Relaxed structures: Zn0.75Mg0.25Se/Ge on Ge0.875Sn0.125(110)

Each layer is strained to the substrate's lattice, and an alloy is one quasirandom cell.

A superlattice of the two layers (Ge64Mg8Se32Zn24), relaxed in r2SCAN:
128
Lattice="8.1473 0 0 0 11.522 0 0 0 31.9578" pbc="T T T"
Zn 4.071 5.746 0.948
Zn 8.146 5.739 0.927
Zn 4.074 11.497 0.916
Zn 8.144 11.498 0.942
Se 2.031 4.243 1.05
Se 6.112 4.249 1.041
Se 2.035 10.013 1.004
Se 6.11 10.01 1.03
Se 4.072 1.329 2.971
Se 8.14 1.274 3.04
Zn 2.019 2.678 2.99
Zn 6.12 2.676 2.971
Se 0.003 7.093 2.993
Se 4.075 7.122 3.01
Zn 2.023 8.492 2.954
Zn 6.13 8.49 2.995
Se 1.982 9.944 4.935
Se 6.111 4.043 5
Se 2.037 4.065 5.014
Mg 4.087 5.566 5.027
Mg 8.135 5.561 5.025
Se 6.168 9.894 5.021
Mg 4.084 11.372 5.027
Zn 8.137 11.374 5.04
Mg 2.028 8.492 7.024
Zn 6.127 8.494 7.048
Se 0.002 1.282 7.053
Se 4.075 1.331 7.098
Zn 2.028 2.704 7.057
Zn 6.122 2.698 7.052
Se 8.095 7.037 7.087
Se 4.132 7.056 7.084
Se 2.033 4.194 9.022
Se 6.118 4.173 9.027
Se 2.042 10.017 9.047
Se 6.114 9.965 9.017
Zn 4.089 5.6 9.053
Zn 8.136 5.592 9.053
Zn 4.09 11.383 9.053
Zn 8.14 11.376 9.051
Se 4.078 1.333 10.996
Se 8.143 1.287 11.038
Zn 2.026 2.698 10.978
Zn 6.122 2.688 10.978
Se 0.006 7.09 10.996
Se 4.076 7.111 11
Zn 2.029 8.508 10.964
Zn 6.129 8.5 10.983
Se 1.983 9.942 12.944
Se 6.111 4.031 13.008
Se 2.038 4.06 13.007
Mg 4.091 5.546 13.023
Mg 8.131 5.543 13.03
Se 6.165 9.886 13.01
Zn 8.13 11.362 13.04
Mg 4.088 11.37 13.061
Mg 2.025 8.535 15.048
Se 0 1.329 15.056
Se 4.072 1.388 15.14
Se 4.154 7.091 15.091
Se 8.064 7.075 15.108
Zn 2.017 2.842 15.158
Zn 6.128 2.834 15.169
Zn 6.122 8.662 15.164
Ge 2.028 4.379 17.019
Ge 6.118 4.359 17.04
Ge 2.043 10.183 17.029
Ge 6.11 10.172 17.038
Ge 0.006 0.038 17.209
Ge 4.072 0.043 17.24
Ge 4.083 5.762 17.208
Ge 8.137 5.769 17.232
Ge 4.08 1.639 19.099
Ge 8.143 1.639 19.078
Ge 2.038 3.05 19.087
Ge 6.111 3.052 19.109
Ge 0.005 7.396 19.081
Ge 4.069 7.386 19.07
Ge 2.039 8.824 19.074
Ge 6.109 8.804 19.078
Ge 0.002 0.141 21.044
Ge 4.072 0.143 21.058
Ge 2.037 4.49 21.076
Ge 6.111 4.5 21.086
Ge 0.004 5.916 21.056
Ge 4.071 5.914 21.052
Ge 2.038 10.239 21.08
Ge 6.109 10.242 21.073
Ge 4.074 1.608 23.036
Ge 8.146 1.605 23.03
Ge 0.001 7.372 23.039
Ge 4.072 7.372 23.037
Ge 2.036 3.029 23.056
Ge 6.111 3.032 23.059
Ge 2.036 8.793 23.066
Ge 6.11 8.792 23.059
Ge 4.073 0.152 25.017
Ge 8.146 0.152 25.018
Ge 2.035 4.487 25.041
Ge 6.11 4.487 25.043
Ge 4.073 5.91 25.017
Ge 8.146 5.911 25.016
Ge 2.036 10.254 25.043
Ge 6.109 10.252 25.041
Ge 4.072 1.607 26.994
Ge 8.145 1.605 27.001
Ge 2.035 3.028 27.029
Ge 6.109 3.028 27.029
Ge 4.072 7.368 26.995
Ge 8.146 7.368 26.993
Ge 2.035 8.792 27.024
Ge 6.109 8.791 27.026
Ge 4.072 0.17 28.979
Ge 8.145 0.169 28.994
Ge 2.034 4.51 29.006
Ge 6.109 4.511 29.004
Ge 4.072 5.928 28.982
Ge 8.145 5.93 28.978
Ge 2.036 10.271 29.001
Ge 6.108 10.27 29.007
Ge 2.036 2.912 30.887
Ge 6.108 2.913 30.882
Ge 2.036 8.664 30.868
Ge 6.107 8.664 30.881
Ge 4.073 1.509 31.029
Ge 8.145 1.513 31.049
Ge 4.07 7.26 31.038
Ge 8.146 7.264 31.03
